Relaxed structures: P63/mmc Ta3AlC2(0001) on Pnma Ru2Si(001)

8 cells of Ta3AlC2(0001) on 3 of Ru2Si(001), with [1-100] along [100]; the film is strained by −1.4% and −2.5% in the plane and +1.8% along its normal. The learned potential PET-MAD placed the film on the substrate, for up to three pairs of terminations. DFT then relaxed up to 6 Å on each side of the interface, with the rest of the substrate held and the rest of the film rigid, and the same atoms of each slab alone.

The interface (16 Al, 32 C, 48 Ru, 24 Si and 48 Ta atoms), relaxed in r2SCAN+rVV10:
168
Lattice="0 5.2604 0 -12.0105 0 0 0 0 46.08" pbc="T T F"
Ru -9.009 4.013 6.825
Ru -5.005 4.013 6.825
Ru -1.002 4.013 6.825
Si -9.01 1.542 6.938
Si -5.007 1.542 6.938
Si -1.003 1.542 6.938
Ru -11.007 5.18 7.601
Ru -7.003 5.18 7.601
Ru -3 5.18 7.601
Ru -11.012 2.482 8.099
Ru -7.009 2.482 8.099
Ru -3.005 2.482 8.099
Si -9.008 3.625 9.104
Si -5.005 3.625 9.104
Si -1.001 3.625 9.104
Ru -9.008 0.874 9.28
Ru -5.005 0.874 9.28
Ru -1.002 0.874 9.28
Ru -11.01 4.379 10.161
Ru -7.006 4.379 10.161
Ru -3.003 4.379 10.161
Si -11.01 1.576 10.453
Si -7.007 1.576 10.453
Si -3.003 1.576 10.453
Ru -9.009 2.708 11.329
Ru -5.006 2.708 11.329
Ru -1.002 2.708 11.329
Ru -9.008 0.074 11.856
Ru -5.004 0.074 11.856
Ru -1.001 0.074 11.856
Si -11.01 4.206 12.703
Si -7.006 4.206 12.703
Si -3.003 4.206 12.703
Ru -11.01 1.753 12.941
Ru -7.006 1.753 12.941
Ru -3.003 1.753 12.941
Ru -9.008 3.508 13.909
Ru -5.004 3.508 13.909
Ru -1.001 3.508 13.909
Si -9.008 1.054 14.147
Si -5.004 1.054 14.147
Si -1.001 1.054 14.147
Ru -11.01 5.186 14.993
Ru -7.006 5.186 14.993
Ru -3.003 5.186 14.993
Ru -11.009 2.611 15.505
Ru -7.015 2.599 15.522
Ru -2.993 2.599 15.522
Si -5.004 3.696 16.438
Si -9.058 3.665 16.487
Si -0.95 3.665 16.487
Ru -9.018 0.836 16.574
Ru -5.004 0.815 16.564
Ru -0.99 0.836 16.574
Si -11.009 1.652 17.629
Si -7.011 1.563 17.653
Si -2.997 1.563 17.653
Ru -11.009 4.446 17.748
Ru -7.067 4.384 17.664
Ru -2.941 4.383 17.664
Ru -5.003 2.628 18.619
Ru -8.949 2.511 18.812
Ru -1.058 2.511 18.812
Ru -5.003 5.253 19.196
Ru -8.954 4.97 19.726
Ru -1.054 4.969 19.724
Si -11.008 3.575 19.943
Ru -11.009 1.232 19.968
Si -6.79 3.827 20.025
Si -3.217 3.828 20.026
Ru -6.959 1.351 20.121
Ru -3.047 1.352 20.121
Ta -9.47 2.531 21.985
Ta -0.532 2.531 21.986
Ta -5.001 5.097 22.017
Ta -11.006 5.162 22.118
Ta -7.979 5.108 22.157
Ta -2.023 5.108 22.156
Ta -6.498 2.527 22.262
Ta -3.503 2.527 22.263
C -11.006 1.67 23.35
C -8.024 1.641 23.432
C -1.978 1.641 23.433
C -9.508 4.254 23.396
C -0.494 4.254 23.396
C -5.001 1.609 23.453
C -6.487 4.299 23.485
C -3.515 4.299 23.485
Ta -9.512 0.76 24.736
Ta -0.49 0.76 24.736
Ta -11.006 3.388 24.724
Ta -6.503 0.77 24.768
Ta -3.498 0.77 24.768
Ta -8.011 3.402 24.777
Ta -5.001 3.411 24.789
Ta -1.99 3.402 24.777
C -9.511 2.507 26.073
C -6.508 2.517 26.095
C -3.493 2.517 26.095
C -0.49 2.507 26.073
C -11.006 5.138 26.07
C -8.014 5.15 26.081
C -5.001 5.151 26.096
C -1.987 5.15 26.081
Ta -11.006 1.631 27.36
Ta -8.003 1.631 27.36
Ta -5.001 1.631 27.36
Ta -1.998 1.631 27.36
Ta -9.505 4.261 27.36
Ta -6.502 4.261 27.36
Ta -3.499 4.261 27.36
Ta -0.497 4.261 27.36
Al -9.504 0.747 29.607
Al -6.502 0.747 29.607
Al -3.499 0.747 29.607
Al -0.497 0.747 29.607
Al -11.006 3.378 29.607
Al -8.003 3.378 29.607
Al -5 3.378 29.607
Al -1.998 3.378 29.607
Ta -11.006 1.632 31.853
Ta -8.003 1.632 31.853
Ta -5.001 1.632 31.853
Ta -1.998 1.632 31.853
Ta -9.505 4.262 31.853
Ta -6.502 4.262 31.853
Ta -3.499 4.262 31.853
Ta -0.497 4.262 31.853
C -9.505 2.513 33.157
C -6.502 2.513 33.157
C -3.499 2.513 33.157
C -0.497 2.513 33.157
C -11.006 5.143 33.157
C -8.003 5.143 33.157
C -5.001 5.143 33.157
C -1.998 5.143 33.157
Ta -9.505 0.763 34.48
Ta -6.502 0.763 34.48
Ta -3.499 0.763 34.48
Ta -0.497 0.763 34.48
Ta -11.006 3.393 34.48
Ta -8.003 3.393 34.48
Ta -5.001 3.393 34.48
Ta -1.998 3.393 34.48
C -11.007 1.643 35.806
C -8.005 1.643 35.806
C -5.002 1.643 35.806
C -1.999 1.643 35.806
C -9.506 4.274 35.806
C -6.503 4.274 35.806
C -3.501 4.274 35.806
C -0.498 4.274 35.806
Ta -9.507 2.527 37.088
Ta -6.505 2.527 37.088
Ta -3.502 2.527 37.088
Ta -0.499 2.527 37.088
Ta -11.009 5.157 37.088
Ta -8.006 5.157 37.088
Ta -5.003 5.157 37.088
Ta -2.001 5.157 37.088
Al -9.507 0.77 39.309
Al -6.504 0.77 39.309
Al -3.501 0.77 39.309
Al -0.499 0.77 39.309
Al -11.008 3.4 39.309
Al -8.005 3.4 39.309
Al -5.003 3.4 39.309
Al -2 3.4 39.309

The strained slab of P63/mmc Ta3AlC2(0001) alone (16 Al, 32 C and 48 Ta atoms), relaxed in r2SCAN+rVV10:
96
Lattice="0 5.2604 0 -12.0105 0 0 0 0 30.24" pbc="T T F"
Ta -9.503 2.584 6.558
Ta -6.5 2.584 6.558
Ta -3.498 2.584 6.558
Ta -0.495 2.584 6.558
Ta -11.004 5.214 6.558
Ta -8.002 5.214 6.558
Ta -4.999 5.214 6.558
Ta -1.996 5.214 6.558
C -11.004 1.702 7.804
C -8.002 1.702 7.804
C -4.999 1.702 7.804
C -1.996 1.702 7.804
C -9.503 4.333 7.804
C -6.5 4.333 7.804
C -3.498 4.333 7.804
C -0.495 4.333 7.804
Ta -9.503 0.821 9.12
Ta -6.5 0.821 9.12
Ta -3.498 0.821 9.12
Ta -0.495 0.821 9.12
Ta -11.004 3.451 9.12
Ta -8.002 3.451 9.12
Ta -4.999 3.451 9.12
Ta -1.996 3.451 9.12
C -9.503 2.568 10.464
C -6.5 2.568 10.464
C -3.498 2.568 10.464
C -0.495 2.568 10.464
C -11.004 5.198 10.464
C -8.002 5.198 10.464
C -4.999 5.198 10.464
C -1.996 5.198 10.464
Ta -11.004 1.683 11.764
Ta -8.002 1.683 11.764
Ta -4.999 1.683 11.764
Ta -1.996 1.683 11.764
Ta -9.503 4.313 11.764
Ta -6.5 4.313 11.764
Ta -3.498 4.313 11.764
Ta -0.495 4.313 11.764
Al -9.503 0.8 14.011
Al -6.5 0.8 14.011
Al -3.498 0.8 14.011
Al -0.495 0.8 14.011
Al -11.004 3.43 14.011
Al -8.001 3.43 14.011
Al -4.999 3.43 14.011
Al -1.996 3.43 14.011
Ta -11.004 1.684 16.258
Ta -8.002 1.684 16.258
Ta -4.999 1.684 16.258
Ta -1.996 1.684 16.258
Ta -9.503 4.314 16.258
Ta -6.5 4.314 16.258
Ta -3.498 4.314 16.258
Ta -0.495 4.314 16.258
C -9.503 2.565 17.561
C -6.5 2.565 17.561
C -3.498 2.565 17.561
C -0.495 2.565 17.561
C -11.004 5.195 17.561
C -8.002 5.195 17.561
C -4.999 5.195 17.561
C -1.996 5.195 17.561
Ta -9.503 0.815 18.884
Ta -6.5 0.815 18.884
Ta -3.498 0.815 18.884
Ta -0.495 0.815 18.884
Ta -11.004 3.445 18.884
Ta -8.002 3.445 18.884
Ta -4.999 3.445 18.884
Ta -1.996 3.445 18.884
C -11.006 1.696 20.21
C -8.003 1.696 20.21
C -5 1.696 20.21
C -1.998 1.696 20.21
C -9.504 4.326 20.21
C -6.502 4.326 20.21
C -3.499 4.326 20.21
C -0.496 4.326 20.21
Ta -9.506 2.579 21.492
Ta -6.503 2.579 21.492
Ta -3.5 2.579 21.492
Ta -0.498 2.579 21.492
Ta -11.007 5.209 21.492
Ta -8.004 5.209 21.492
Ta -5.002 5.209 21.492
Ta -1.999 5.209 21.492
Al -9.505 0.822 23.713
Al -6.502 0.822 23.713
Al -3.499 0.822 23.713
Al -0.497 0.822 23.713
Al -11.006 3.452 23.713
Al -8.004 3.452 23.713
Al -5.001 3.452 23.713
Al -1.998 3.452 23.713
